Relaxed structures: Pnnm RuSb2(010) on C2/c BiVO4(11-1)

5 cells of RuSb2(010) on 3 of BiVO4(11-1), with [10-1] along [112]; the film is strained by +1.7% and +0.0% in the plane and −0.1% along its normal. The learned potential PET-MAD placed the film on the substrate, for up to three pairs of terminations. DFT then relaxed up to 6 Å on each side of the interface, with the rest of the substrate held and the rest of the film rigid, and the same atoms of each slab alone.

The interface (24 Bi, 96 O, 35 Ru, 70 Sb and 24 V atoms), relaxed in r2SCAN+rVV10:
249
Lattice="-2.5597 6.3216 0 -12.7934 -6.3216 0 0 0 56" pbc="T T F"
O -11.943 -1.869 7.066
O -6.826 -1.869 7.066
O -4.268 4.453 7.066
Bi -10.269 0.012 7.287
Bi -5.151 0.012 7.287
Bi -0.034 0.012 7.287
O -13.422 -4.153 7.469
O -10.864 2.168 7.469
O -5.747 2.168 7.469
O -10.961 -5.207 7.924
O -8.403 1.114 7.924
O -3.285 1.114 7.924
V -12.902 -2.681 8.135
V -7.784 -2.681 8.135
V -5.226 3.641 8.135
O -14.329 -1.641 8.421
O -9.211 -1.641 8.421
O -4.093 -1.641 8.421
O -11.356 -0.081 9.136
O -6.238 -0.081 9.136
O -1.121 -0.081 9.136
V -12.767 0.969 9.423
V -7.649 0.969 9.423
V -2.532 0.969 9.423
O -12.089 -2.909 9.679
O -6.971 -2.909 9.679
O -4.413 3.413 9.679
O -9.539 -3.954 10.193
O -6.981 2.368 10.193
O -1.863 2.368 10.193
Bi -10.274 -1.753 10.525
Bi -5.156 -1.753 10.525
O -13.952 0.374 10.455
O -8.834 0.374 10.455
O -3.716 0.374 10.455
Bi -2.598 4.568 10.525
Bi -12.812 -4.308 11.758
Bi -10.254 2.014 11.758
Bi -5.136 2.014 11.758
O -11.545 -0.1 11.896
O -6.428 -0.1 11.896
O -1.31 -0.1 11.896
O -13.514 -2.045 12.109
O -8.396 -2.045 12.109
O -5.838 4.277 12.109
O -10.955 -2.995 12.529
O -8.397 3.327 12.529
O -3.279 3.327 12.529
V -12.791 -0.69 12.907
V -7.673 -0.69 12.907
V -2.555 -0.691 12.907
O -14.061 0.441 13.186
O -8.944 0.441 13.186
O -3.826 0.441 13.186
O -11.52 1.874 13.788
O -6.403 1.874 13.788
O -1.285 1.874 13.788
V -10.232 -3.316 14.067
V -7.674 3.005 14.067
V -2.556 3.005 14.067
O -12.067 -1.012 14.446
O -6.95 -1.012 14.446
O -4.392 5.309 14.446
O -9.509 -1.962 14.865
O -4.391 -1.962 14.865
O -1.833 4.359 14.865
O -11.503 -3.871 15.092
O -8.945 2.45 15.092
O -3.827 2.45 15.092
Bi -12.791 -5.975 15.242
Bi -10.232 0.347 15.242
Bi -5.115 0.347 15.242
Bi -12.791 -2.288 16.407
Bi -7.674 -2.288 16.407
Bi -5.116 4.034 16.407
O -8.962 -4.391 16.557
O -6.404 1.93 16.557
O -1.286 1.93 16.557
O -13.515 0.021 16.783
O -8.398 0.021 16.783
O -3.28 0.021 16.783
O -10.956 -0.929 17.203
O -5.839 -0.929 17.203
O -3.281 5.393 17.203
V -10.232 -4.946 17.581
V -7.674 1.375 17.581
V -2.557 1.375 17.581
O -11.503 -3.815 17.861
O -8.945 2.506 17.861
O -3.828 2.506 17.861
O -14.08 -2.382 18.462
O -8.962 -2.382 18.462
O -6.404 3.94 18.462
V -10.233 -1.251 18.742
V -5.116 -1.251 18.742
V -2.558 5.071 18.742
O -12.069 1.054 19.12
O -6.951 1.054 19.12
O -1.834 1.054 19.12
O -14.67 0.114 19.525
O -9.551 0.124 19.491
O -4.416 0.104 19.538
O -6.368 -1.847 19.748
O -11.5 -1.827 19.767
O -3.795 4.474 19.762
Bi -12.777 -3.862 19.87
Bi -10.223 2.415 19.888
Bi -5.07 2.396 19.906
Bi -12.766 -0.18 21.116
Bi -7.667 -0.19 21.088
Bi -2.497 -0.182 21.123
O -14.112 -2.329 21.222
O -9.067 -2.329 21.196
O -6.394 3.962 21.264
O -10.954 -4.3 21.436
O -8.41 2.014 21.393
O -3.263 2.051 21.457
O -5.899 0.995 21.931
O -10.964 0.947 21.999
V -10.266 -2.919 22.234
O -0.768 0.954 22.157
V -7.712 3.391 22.18
V -2.533 3.42 22.272
O -6.494 -1.839 22.398
O -11.646 -1.842 22.557
O -3.828 4.571 22.598
O -3.623 -0.226 23.127
O -8.75 -0.35 23.236
O -13.851 -0.302 23.274
V -5.044 0.739 23.433
V -10.194 0.663 23.549
V -12.682 -5.598 23.617
O -9.507 -3.118 23.722
O -7.115 3.182 23.756
O -1.784 3.199 23.759
O -12.079 -4.142 24.11
O -4.534 2.215 24.125
O -9.664 2.084 24.243
Bi -7.628 -1.97 24.334
Bi -5.239 4.251 24.322
Bi -12.715 -1.885 24.439
O -5.958 -0.115 24.541
O -11.229 -0.108 24.639
O -0.689 0.012 25.038
Sb -10.898 -3.732 26.868
Sb -6.984 1.16 26.895
Sb -8.99 -1.251 27.057
Sb -0.26 0.158 27.093
Sb -4.558 3.479 27.25
Ru -13.109 0.241 27.955
Ru -2.194 4.219 28.046
Ru -8.554 -3.698 28.065
Ru -6.572 -1.268 28.064
Ru -4.711 1.019 28.091
Sb -12.593 -2.329 28.816
Sb -3.968 -1.294 28.814
Sb -2.179 1.609 28.777
Sb -10.668 0.174 28.903
Sb -8.593 2.611 28.854
Sb -11.408 -5.527 30.288
Sb -9.35 -3.026 30.345
Sb -7.32 -0.518 30.332
Sb -5.297 1.956 30.345
Sb -3.197 4.594 30.331
Ru -11.823 -3.092 31.246
Ru -1.101 0.726 31.184
Ru -5.684 4.436 31.241
Ru -9.798 -0.584 31.261
Ru -7.764 1.928 31.269
Sb -5.617 -1.924 32.19
Sb -12.271 -0.66 32.19
Sb -3.571 0.604 32.19
Sb -10.224 1.869 32.19
Sb -1.524 3.133 32.19
Sb -10.987 -3.814 33.646
Sb -8.94 -1.285 33.646
Sb -0.24 -0.021 33.646
Sb -6.893 1.243 33.646
Sb -4.846 3.772 33.646
Ru -8.501 -3.749 34.589
Ru -6.454 -1.22 34.589
Ru -13.107 0.044 34.589
Ru -4.407 1.308 34.589
Ru -2.36 3.837 34.589
Sb -12.664 -2.413 35.534
Sb -3.964 -1.149 35.534
Sb -10.617 0.115 35.534
Sb -1.917 1.38 35.534
Sb -8.571 2.644 35.534
Sb -11.388 -5.578 36.99
Sb -9.341 -3.049 36.99
Sb -7.294 -0.52 36.99
Sb -5.248 2.008 36.99
Sb -3.201 4.537 36.99
Ru -11.829 -3.12 37.934
Ru -9.782 -0.591 37.934
Ru -1.083 0.673 37.934
Ru -7.736 1.938 37.934
Ru -5.689 4.466 37.934
Sb -5.617 -1.924 38.88
Sb -12.271 -0.66 38.88
Sb -3.571 0.604 38.88
Sb -10.224 1.869 38.88
Sb -1.524 3.133 38.88
Sb -10.987 -3.814 40.335
Sb -8.94 -1.285 40.335
Sb -0.24 -0.021 40.335
Sb -6.893 1.243 40.335
Sb -4.846 3.772 40.335
Ru -8.501 -3.749 41.279
Ru -6.454 -1.22 41.279
Ru -13.107 0.044 41.279
Ru -4.407 1.308 41.279
Ru -2.36 3.837 41.279
Sb -12.664 -2.413 42.224
Sb -3.964 -1.149 42.224
Sb -10.617 0.115 42.224
Sb -1.917 1.38 42.224
Sb -8.571 2.644 42.224
Sb -11.388 -5.578 43.68
Sb -9.341 -3.049 43.68
Sb -7.294 -0.52 43.68
Sb -5.248 2.008 43.68
Sb -3.201 4.537 43.68
Ru -11.822 -3.122 44.63
Ru -9.775 -0.594 44.63
Ru -1.075 0.671 44.63
Ru -7.728 1.935 44.63
Ru -5.682 4.463 44.63
Sb -5.606 -1.926 45.544
Sb -12.259 -0.662 45.544
Sb -3.559 0.602 45.544
Sb -10.212 1.867 45.544
Sb -1.512 3.131 45.544
Sb -10.975 -3.819 47.07
Sb -8.928 -1.291 47.07
Sb -0.229 -0.026 47.07
Sb -6.882 1.238 47.07
Sb -4.835 3.767 47.07
Ru -8.427 -3.821 47.875
Ru -6.38 -1.292 47.875
Ru -13.033 -0.028 47.875
Ru -4.333 1.236 47.875
Ru -2.287 3.765 47.875
Sb -12.644 -2.428 49.021
Sb -3.944 -1.164 49.021
Sb -10.598 0.101 49.021
Sb -1.898 1.365 49.021
Sb -8.551 2.629 49.021

The strained slab of Pnnm RuSb2(010) alone (35 Ru and 70 Sb atoms), relaxed in r2SCAN+rVV10:
105
Lattice="-2.5597 6.3216 0 -12.7934 -6.3216 0 0 0 35.84" pbc="T T F"
Sb -10.94 -4.031 6.883
Sb -8.893 -1.502 6.884
Sb -6.844 1.026 6.885
Sb -4.797 3.557 6.883
Sb -2.751 6.084 6.882
Ru -8.536 -3.885 8.017
Ru -6.488 -1.36 8.015
Ru -13.14 -0.093 8.014
Ru -4.438 1.174 8.014
Ru -2.394 3.701 8.016
Sb -12.646 -2.598 8.786
Sb -3.946 -1.335 8.786
Sb -10.6 -0.069 8.787
Sb -1.897 1.196 8.786
Sb -8.554 2.457 8.786
Sb -9.337 -3.213 10.292
Sb -7.291 -0.684 10.289
Sb -13.943 0.58 10.289
Sb -5.244 1.845 10.288
Sb -3.196 4.373 10.29
Ru -11.814 -3.292 11.212
Ru -9.767 -0.763 11.212
Ru -1.067 0.501 11.212
Ru -7.72 1.766 11.212
Ru -5.673 4.295 11.212
Sb -5.593 -2.105 12.157
Sb -12.246 -0.84 12.157
Sb -3.547 0.424 12.157
Sb -10.2 1.688 12.157
Sb -1.5 2.953 12.157
Sb -10.962 -3.994 13.613
Sb -8.916 -1.466 13.613
Sb -6.869 1.063 13.613
Sb -4.822 3.592 13.613
Sb -2.775 6.12 13.613
Ru -8.476 -3.929 14.556
Ru -6.43 -1.4 14.556
Ru -13.083 -0.136 14.556
Ru -4.383 1.128 14.556
Ru -2.336 3.657 14.556
Sb -12.64 -2.594 15.501
Sb -3.94 -1.329 15.501
Sb -10.593 -0.065 15.501
Sb -1.893 1.199 15.501
Sb -8.546 2.464 15.501
Sb -9.317 -3.229 16.958
Sb -7.27 -0.701 16.958
Sb -13.924 0.564 16.958
Sb -5.224 1.828 16.958
Sb -3.177 4.356 16.958
Ru -11.805 -3.3 17.902
Ru -9.758 -0.771 17.902
Ru -1.058 0.493 17.902
Ru -7.712 1.757 17.902
Ru -5.665 4.286 17.902
Sb -5.593 -2.105 18.847
Sb -12.246 -0.84 18.847
Sb -3.547 0.424 18.847
Sb -10.2 1.688 18.847
Sb -1.5 2.953 18.847
Sb -10.962 -3.994 20.303
Sb -8.916 -1.466 20.303
Sb -6.869 1.063 20.303
Sb -4.822 3.592 20.303
Sb -2.775 6.12 20.303
Ru -8.476 -3.929 21.246
Ru -6.43 -1.4 21.246
Ru -13.083 -0.136 21.246
Ru -4.383 1.128 21.246
Ru -2.336 3.657 21.246
Sb -12.64 -2.594 22.191
Sb -3.94 -1.329 22.191
Sb -10.593 -0.065 22.191
Sb -1.893 1.199 22.191
Sb -8.546 2.464 22.191
Sb -9.317 -3.229 23.647
Sb -7.27 -0.701 23.647
Sb -13.924 0.564 23.647
Sb -5.224 1.828 23.647
Sb -3.177 4.356 23.647
Ru -11.798 -3.303 24.597
Ru -9.751 -0.774 24.597
Ru -1.051 0.49 24.597
Ru -7.704 1.754 24.597
Ru -5.657 4.283 24.597
Sb -5.581 -2.107 25.511
Sb -12.235 -0.842 25.511
Sb -3.535 0.422 25.511
Sb -10.188 1.686 25.511
Sb -1.488 2.951 25.511
Sb -10.951 -4 27.038
Sb -8.904 -1.471 27.038
Sb -6.857 1.058 27.038
Sb -4.811 3.586 27.038
Sb -2.764 6.115 27.038
Ru -8.403 -4.001 27.842
Ru -6.356 -1.473 27.842
Ru -13.009 -0.208 27.842
Ru -4.309 1.056 27.842
Ru -2.262 3.585 27.842
Sb -12.62 -2.608 28.988
Sb -3.92 -1.344 28.988
Sb -10.573 -0.08 28.988
Sb -1.873 1.185 28.988
Sb -8.527 2.449 28.988
